Relaxed structures: Fm-3m Pt(100) on P6/mmm SrPd5(10-10)

15 cells of Pt(100) on 5 of SrPd5(10-10), with [01-5] along [1-21-6]; the film is strained by +3.7% and −1.8% in the plane and −1.2% along its normal. The learned potential PET-MAD placed the film on the substrate, for up to three pairs of terminations. DFT then relaxed up to 6 Å on each side of the interface, with the rest of the substrate held and the rest of the film rigid, and the same atoms of each slab alone.

The interface (Pd75Pt90Sr15), relaxed in r2SCAN+rVV10:
180
Lattice="-8.7808 5.3874 0 -4.3904 -10.7747 0 0 0 38.4" pbc="T T F"
Pd -10.977 -5.389 7.362
Pd -6.586 -5.389 7.362
Pd -2.196 -5.389 7.362
Pd -6.586 -0.001 7.362
Pd -2.196 -0.001 7.362
Sr -8.779 -8.08 7.507
Sr -4.389 -8.08 7.507
Sr -8.779 -2.693 7.507
Sr -4.389 -2.693 7.507
Sr -8.779 2.695 7.507
Pd -8.78 -5.388 8.914
Pd -4.39 -5.388 8.914
Pd -8.78 -0.001 8.914
Pd -4.39 -0.001 8.914
Pd 0.001 -0.001 8.914
Pd -6.583 -6.737 9.688
Pd -10.975 -4.041 9.69
Pd -6.585 -4.041 9.69
Pd -2.195 -4.041 9.69
Pd -6.583 -1.35 9.688
Pd -2.193 -1.35 9.688
Pd -10.974 -1.35 9.688
Pd -6.585 1.347 9.69
Pd -2.195 1.347 9.69
Pd -6.583 4.037 9.688
Pd -4.39 -8.081 10.503
Pd -8.78 -2.693 10.503
Pd -4.39 -2.693 10.503
Pd -8.78 2.694 10.503
Pd -4.39 2.694 10.503
Pd -6.587 -8.083 12.02
Sr -13.169 -5.386 12.027
Sr -8.778 -5.386 12.027
Sr -4.388 -5.386 12.027
Pd -10.977 -2.696 12.02
Pd -6.587 -2.696 12.02
Pd -2.196 -2.696 12.02
Sr -8.778 0.002 12.027
Sr -4.388 0.002 12.027
Pd -6.587 2.692 12.02
Pd -4.39 -8.081 13.563
Pd -8.781 -2.694 13.563
Pd -4.39 -2.694 13.563
Pd -8.781 2.694 13.563
Pd -4.39 2.694 13.563
Pd -6.586 -6.734 14.341
Pd -10.976 -4.04 14.341
Pd -6.586 -4.04 14.341
Pd -2.195 -4.04 14.341
Pd -10.976 -1.347 14.341
Pd -6.586 -1.347 14.341
Pd -2.195 -1.347 14.341
Pd -6.586 1.347 14.341
Pd -2.195 1.347 14.341
Pd -6.586 4.04 14.341
Pd -4.402 -10.716 15.125
Pd -4.406 -5.399 15.065
Pd -4.355 -0.024 15.057
Pd -8.774 -5.409 15.193
Pd -8.788 -0.025 15.161
Sr -8.812 2.775 16.475
Sr -4.365 -2.719 16.606
Pd -6.447 0.07 16.613
Sr -4.328 2.596 16.645
Sr -4.468 -8.065 16.68
Pd -2.313 -5.437 16.696
Pd -11.015 -5.318 16.685
Pd -6.526 -5.342 16.729
Sr -8.814 -2.723 16.703
Pd -2.211 -0.097 16.726
Pd -8.726 0.138 17.932
Pd -8.736 -5.561 18.129
Pd -8.805 5.272 18.326
Pd -4.31 -0.242 18.409
Pd -4.523 -5.142 18.452
Pd -6.589 -1.393 18.736
Pd -6.6 4.013 18.881
Pd -11.378 -1.42 19.035
Pd -6.355 1.246 19.039
Pd -2.378 1.274 19.016
Pd -6.392 -6.729 19.127
Pd -2.147 -4.198 19.055
Pd -10.675 -4.045 19.086
Pd -2.096 -1.488 19.329
Pd -8.637 2.421 19.263
Pd -7.061 -3.979 19.359
Pd -4.446 -8.622 19.624
Pd -4.522 -2.752 19.634
Pd -8.735 -7.802 19.682
Pd -8.893 -1.727 19.73
Pt -7.854 0.451 21.218
Pt -7.963 -5.764 21.279
Pt -5.325 -4.652 21.321
Pt -6.612 -2.115 21.334
Pt -3.891 -0.842 21.328
Pt -1.17 0.132 21.309
Pt -6.681 -8.179 21.392
Pt -10.412 -0.456 21.415
Pt -4.069 -6.959 21.464
Pt -10.678 -6.807 21.456
Pt -11.757 -4.343 21.503
Pt -9.223 -3.466 21.451
Pt -2.68 -3.342 21.464
Pt -5.234 1.419 21.468
Pt -8.904 3.08 21.623
Pt -4.887 -8.881 23.345
Pt -8.697 -7.484 23.306
Pt -6.065 -6.372 23.325
Pt -7.258 -3.91 23.3
Pt -4.668 -2.755 23.289
Pt -11.015 -2.418 23.344
Pt -8.452 -1.378 23.262
Pt -5.869 -0.328 23.297
Pt -3.17 0.834 23.292
Pt -3.463 -5.233 23.363
Pt -9.884 -5.021 23.421
Pt -2.029 -1.632 23.402
Pt -9.616 1.161 23.403
Pt -7.003 2.178 23.394
Pt -8.128 4.766 23.47
Pt -6.82 -8.174 25.262
Pt -4.179 -7.088 25.276
Pt -10.605 -6.771 25.317
Pt -7.966 -5.678 25.279
Pt -5.363 -4.572 25.27
Pt -11.786 -4.208 25.304
Pt -2.749 -3.486 25.297
Pt -9.144 -3.15 25.273
Pt -6.539 -2.088 25.261
Pt -3.926 -0.98 25.265
Pt -10.335 -0.636 25.285
Pt -1.284 0.114 25.301
Pt -7.706 0.401 25.29
Pt -5.063 1.502 25.256
Pt -8.88 2.948 25.311
Pt -4.918 -8.898 27.213
Pt -8.723 -7.461 27.213
Pt -6.089 -6.384 27.213
Pt -3.455 -5.306 27.213
Pt -9.894 -4.947 27.213
Pt -7.26 -3.869 27.213
Pt -4.626 -2.792 27.213
Pt -11.065 -2.433 27.213
Pt -1.991 -1.714 27.213
Pt -8.431 -1.355 27.213
Pt -5.796 -0.278 27.213
Pt -3.162 0.8 27.213
Pt -9.601 1.159 27.213
Pt -6.967 2.236 27.213
Pt -8.138 4.75 27.213
Pt -6.82 -8.178 29.149
Pt -4.186 -7.101 29.149
Pt -10.625 -6.742 29.149
Pt -7.991 -5.664 29.149
Pt -5.357 -4.587 29.149
Pt -11.796 -4.228 29.149
Pt -2.723 -3.509 29.149
Pt -9.162 -3.15 29.149
Pt -6.528 -2.073 29.149
Pt -3.893 -0.995 29.149
Pt -10.333 -0.636 29.149
Pt -1.259 0.082 29.149
Pt -7.698 0.442 29.149
Pt -5.064 1.519 29.149
Pt -8.869 2.956 29.149
Pt -4.919 -8.894 31.038
Pt -8.724 -7.457 31.038
Pt -6.09 -6.38 31.038
Pt -3.456 -5.302 31.038
Pt -9.895 -4.943 31.038
Pt -7.261 -3.866 31.038
Pt -4.627 -2.788 31.038
Pt -11.066 -2.429 31.038
Pt -1.992 -1.711 31.038
Pt -8.432 -1.351 31.038
Pt -5.797 -0.274 31.038
Pt -3.163 0.803 31.038
Pt -9.602 1.163 31.038
Pt -6.968 2.24 31.038
Pt -8.139 4.754 31.038

The strained slab of Fm-3m Pt(100) alone (Pt90), relaxed in r2SCAN+rVV10:
90
Lattice="-8.7808 5.3874 0 -4.3904 -10.7747 0 0 0 23.04" pbc="T T F"
Pt -6.809 -8.169 6.753
Pt -4.175 -7.091 6.753
Pt -10.614 -6.732 6.753
Pt -7.98 -5.654 6.753
Pt -5.346 -4.577 6.753
Pt -11.784 -4.218 6.753
Pt -2.712 -3.499 6.753
Pt -9.152 -3.14 6.753
Pt -6.517 -2.063 6.753
Pt -3.883 -0.986 6.753
Pt -10.322 -0.627 6.753
Pt -1.247 0.093 6.753
Pt -7.687 0.451 6.753
Pt -5.053 1.529 6.753
Pt -8.858 2.965 6.753
Pt -4.905 -8.888 8.639
Pt -8.71 -7.451 8.639
Pt -6.076 -6.373 8.639
Pt -3.442 -5.296 8.639
Pt -9.881 -4.937 8.639
Pt -7.247 -3.859 8.639
Pt -4.613 -2.782 8.639
Pt -11.052 -2.423 8.64
Pt -1.979 -1.704 8.639
Pt -8.418 -1.345 8.639
Pt -5.784 -0.268 8.639
Pt -3.149 0.81 8.639
Pt -9.589 1.169 8.639
Pt -6.955 2.246 8.639
Pt -8.125 4.76 8.639
Pt -6.806 -8.171 10.56
Pt -4.172 -7.093 10.56
Pt -10.611 -6.734 10.56
Pt -7.976 -5.657 10.56
Pt -5.343 -4.579 10.56
Pt -11.781 -4.22 10.56
Pt -2.709 -3.501 10.56
Pt -9.147 -3.142 10.56
Pt -6.513 -2.065 10.56
Pt -3.879 -0.987 10.56
Pt -10.318 -0.628 10.56
Pt -1.245 0.09 10.56
Pt -7.684 0.449 10.56
Pt -5.05 1.527 10.56
Pt -8.855 2.963 10.56
Pt -4.902 -8.89 12.487
Pt -8.707 -7.453 12.487
Pt -6.072 -6.375 12.487
Pt -3.438 -5.298 12.487
Pt -9.877 -4.939 12.487
Pt -7.243 -3.861 12.487
Pt -4.609 -2.784 12.487
Pt -11.048 -2.425 12.487
Pt -1.975 -1.706 12.487
Pt -8.414 -1.347 12.487
Pt -5.78 -0.27 12.487
Pt -3.146 0.808 12.487
Pt -9.585 1.167 12.487
Pt -6.951 2.244 12.487
Pt -8.121 4.758 12.487
Pt -6.804 -8.17 14.423
Pt -4.169 -7.093 14.423
Pt -10.609 -6.734 14.423
Pt -7.974 -5.656 14.423
Pt -5.34 -4.579 14.423
Pt -11.779 -4.219 14.423
Pt -2.706 -3.501 14.423
Pt -9.145 -3.142 14.423
Pt -6.511 -2.064 14.423
Pt -3.877 -0.987 14.423
Pt -10.316 -0.628 14.423
Pt -1.242 0.09 14.423
Pt -7.682 0.45 14.423
Pt -5.047 1.527 14.423
Pt -8.852 2.964 14.423
Pt -4.903 -8.886 16.312
Pt -8.708 -7.449 16.312
Pt -6.073 -6.372 16.312
Pt -3.439 -5.294 16.312
Pt -9.878 -4.935 16.312
Pt -7.244 -3.857 16.312
Pt -4.61 -2.78 16.312
Pt -11.049 -2.421 16.312
Pt -1.976 -1.703 16.312
Pt -8.415 -1.343 16.312
Pt -5.781 -0.266 16.312
Pt -3.146 0.812 16.312
Pt -9.586 1.171 16.312
Pt -6.951 2.248 16.312
Pt -8.122 4.762 16.312

The interface (Pd75Pt90Sr15), relaxed in r2SCAN+rVV10:
180
Lattice="-8.7808 5.3874 0 -4.3904 -10.7747 0 0 0 38.4" pbc="T T F"
Pd -8.78 -5.391 7.143
Pd -4.39 -5.391 7.143
Pd -8.78 -0.003 7.143
Pd -4.39 -0.003 7.143
Pd -8.78 5.384 7.143
Pd -10.973 -6.721 7.736
Pd -6.583 -6.721 7.736
Pd -10.974 -4.06 7.74
Pd -6.584 -4.06 7.74
Pd -2.193 -4.06 7.74
Pd -10.973 -1.334 7.736
Pd -6.583 -1.334 7.736
Pd -2.192 -1.334 7.736
Pd -6.584 1.328 7.74
Pd -2.193 1.328 7.74
Pd -4.388 -8.083 8.371
Pd -8.779 -2.696 8.371
Pd -4.388 -2.696 8.371
Pd -8.779 2.691 8.371
Pd -4.388 2.691 8.371
Pd -6.585 -8.082 10.051
Sr -8.786 -5.387 10.062
Sr -4.396 -5.387 10.062
Pd -10.976 -2.695 10.051
Pd -6.585 -2.695 10.051
Pd -2.195 -2.695 10.051
Sr -8.786 0 10.062
Sr -4.396 0 10.062
Sr -0.005 0 10.062
Pd -6.585 2.693 10.051
Pd -4.39 -8.082 11.602
Pd -8.78 -2.695 11.602
Pd -4.39 -2.695 11.602
Pd -8.78 2.693 11.602
Pd -4.39 2.693 11.602
Pd -6.586 -6.734 12.369
Pd -10.976 -4.04 12.369
Pd -6.586 -4.04 12.369
Pd -2.195 -4.04 12.369
Pd -10.976 -1.347 12.369
Pd -6.586 -1.347 12.369
Pd -2.195 -1.347 12.369
Pd -6.586 1.347 12.369
Pd -2.195 1.347 12.369
Pd -6.586 4.04 12.369
Pd -8.781 -5.387 13.147
Pd -4.39 -5.387 13.147
Pd -8.781 0 13.147
Pd -4.39 0 13.147
Pd 0 0 13.147
Sr -8.781 -8.068 14.632
Sr -8.793 -2.713 14.647
Sr -4.389 -8.075 14.733
Pd -10.985 -5.382 14.698
Pd -6.584 -5.4 14.678
Pd -2.198 -5.394 14.691
Sr -4.384 -2.674 14.674
Pd -6.588 0.004 14.672
Pd -2.186 0.032 14.688
Sr -8.784 2.687 14.709
Pd -8.791 -5.411 16.17
Pd -4.388 -5.341 16.18
Pd -8.787 -0.071 16.168
Pd -4.385 0.075 16.158
Pd -8.779 5.382 16.192
Pd -6.574 -6.739 17.034
Pd -6.617 -4.047 16.989
Pd -2.147 -4.03 17.039
Pd -6.544 -1.35 16.987
Pd -2.218 -1.345 16.997
Pd -6.631 1.354 17.004
Pd -6.564 -9.428 17.098
Pd -10.978 -6.719 17.08
Pd -10.982 -4.013 17.067
Pd -11.016 -1.322 17.085
Pd -4.412 2.667 17.63
Pd -4.404 -2.784 17.728
Pd -8.77 -2.622 17.66
Pd -8.766 2.763 17.826
Pd -4.396 -8.078 17.886
Sr -4.47 -5.448 19.195
Sr -13.123 -5.346 19.19
Sr -8.832 -5.322 19.173
Sr -4.468 -0.138 19.163
Sr -8.671 0.13 19.187
Pd -6.661 -2.734 19.368
Pd -2.248 -2.589 19.369
Pd -6.902 -7.941 19.473
Pd -10.718 -2.621 19.504
Pd -6.383 2.512 19.48
Pt -6.902 -5.871 21.535
Pt -8.2 -3.306 21.482
Pt -6.568 0.379 21.526
Pt -9.659 -6.918 21.573
Pt -10.841 -4.394 21.566
Pt -1.7 -3.733 21.625
Pt -5.374 -2.179 21.56
Pt -2.771 -1.141 21.576
Pt -3.922 1.474 21.556
Pt -7.946 2.803 21.577
Pt -5.663 -8.363 21.674
Pt -3.221 -7.24 21.665
Pt -9.428 -0.887 21.716
Pt -4.318 -4.695 21.876
Pt -0.234 -0.086 21.931
Pt -7.348 -1.481 23.447
Pt -8.856 -5.115 23.464
Pt -6.327 -4.007 23.5
Pt -4.743 -0.382 23.488
Pt -8.541 0.969 23.519
Pt -7.702 -7.575 23.567
Pt -5.077 -6.546 23.626
Pt -11.429 -6.188 23.579
Pt -2.409 -5.463 23.635
Pt -3.594 -2.862 23.611
Pt -10.005 -2.66 23.601
Pt -0.947 -1.956 23.627
Pt -2.187 0.661 23.602
Pt -5.923 2.08 23.553
Pt -3.862 -9.015 23.662
Pt -5.805 -8.323 25.526
Pt -3.135 -7.246 25.541
Pt -9.586 -6.889 25.499
Pt -6.977 -5.797 25.504
Pt -4.353 -4.718 25.494
Pt -10.738 -4.392 25.522
Pt -1.692 -3.674 25.528
Pt -8.109 -3.298 25.476
Pt -5.519 -2.206 25.468
Pt -2.87 -1.137 25.519
Pt -9.264 -0.794 25.483
Pt -0.224 -0.084 25.503
Pt -6.659 0.28 25.484
Pt -4.046 1.368 25.504
Pt -7.822 2.777 25.502
Pt -3.887 -9.047 27.427
Pt -7.692 -7.611 27.427
Pt -5.058 -6.533 27.427
Pt -11.497 -6.174 27.427
Pt -2.423 -5.456 27.427
Pt -8.863 -5.097 27.427
Pt -6.228 -4.019 27.427
Pt -3.594 -2.942 27.427
Pt -10.033 -2.582 27.427
Pt -0.96 -1.864 27.427
Pt -7.399 -1.505 27.427
Pt -4.765 -0.427 27.427
Pt -2.131 0.65 27.427
Pt -8.57 1.009 27.427
Pt -5.935 2.087 27.427
Pt -5.788 -8.328 29.364
Pt -3.154 -7.25 29.364
Pt -9.594 -6.891 29.364
Pt -6.959 -5.814 29.364
Pt -4.325 -4.736 29.364
Pt -10.764 -4.377 29.364
Pt -1.691 -3.659 29.364
Pt -8.13 -3.3 29.364
Pt -5.496 -2.222 29.364
Pt -2.862 -1.145 29.364
Pt -9.301 -0.785 29.364
Pt -0.227 -0.067 29.364
Pt -6.667 0.292 29.364
Pt -4.032 1.369 29.364
Pt -7.837 2.806 29.364
Pt -3.888 -9.043 31.253
Pt -7.693 -7.607 31.253
Pt -5.058 -6.529 31.253
Pt -11.498 -6.17 31.253
Pt -2.424 -5.452 31.253
Pt -8.863 -5.093 31.253
Pt -6.229 -4.015 31.253
Pt -3.595 -2.938 31.253
Pt -10.034 -2.578 31.253
Pt -0.961 -1.86 31.253
Pt -7.4 -1.501 31.253
Pt -4.766 -0.424 31.253
Pt -2.131 0.654 31.253
Pt -8.571 1.013 31.253
Pt -5.936 2.091 31.253
